CuHg2GaTe4 (Cm)

CuHg2GaTe4 was derived from CuHg2InSe4 (Cm; itself a constructed crystal) by replacing Se by Te, then replacing In by Ga.

We optimised the atoms and lattice with plane-wave r2SCAN, keeping the symmetry. For comparison we relaxed it with the hybrid HSE06 and PBEsol.

Computing times, on virtual CPUs of a shared AMD EPYC server
Method | k-points | One run
r2SCAN | 6×4×6 | 3.1 min on 1 CPU
PBEsol | 6×4×6 | 2 min on 1 CPU
HSE06 | 4×2×4 | 2.4 min on 2 CPUs
HISS | 4×2×4 | 3 min on 2 CPUs
One run is the wall time to compute the 8-atom cell from scratch, at fixed geometry with those k-points, plus any analysis of its bands, orbitals and charges, which differs between methods. Semilocal runs correct the energies, forces and stresses of HSE06 and HISS for a coarse k-mesh, and a single run's time leaves them out.

Spin-orbit coupling is left out of the properties listed below, though the crystal holds Hg and Te. The HSE06 k-mesh is coarse, which can put its gap about 0.1 eV off.

The crystal is monoclinic (Cm). Its primitive cell in POSCAR format:
CuHg2GaTe4
1.0
0 0 -4.4335
-0.0317 -7.6428 0
-7.3517 3.7836 2.2167
Cu Te Ga Hg
1 4 1 2
Direct
0.997 0.9931 0.994
0.9532 0.2883 0.9065
0.6851 0.7029 0.3702
0.4447 0.7969 0.8894
0.1725 0.1721 0.3451
0.5062 0.5304 0.0124
0.7639 0.1337 0.5278
0.2547 0.5761 0.5094

Ga has 4 Te at 2.64 to 2.76 Å; Cu has 4 Te at 2.59 to 2.66 Å; Hg has 4 Te at 2.75 to 2.94 Å.

Property | Method and value
Band gap (eV) | r2SCAN gives 0.00, HSE06 gives 0.25, PBEsol gives 0.00
Formation energy (eV/atom) | r2SCAN gives −0.226, HSE06 gives −0.309, PBEsol gives −0.148
Volume per atom (Å³) | r2SCAN gives 31.20, HSE06 gives 31.35, PBEsol gives 30.37
Bulk modulus (GPa) | PBEsol gives 45
Shear modulus (GPa) | PBEsol gives 17
Debye temperature from elasticity (K) | PBEsol gives 167

It has no band gap in r2SCAN. The hybrid HISS in a DFT program disagrees on the band gap, giving 0.52 eV.

At 0 K, r2SCAN finds no imaginary vibration at the zone centre.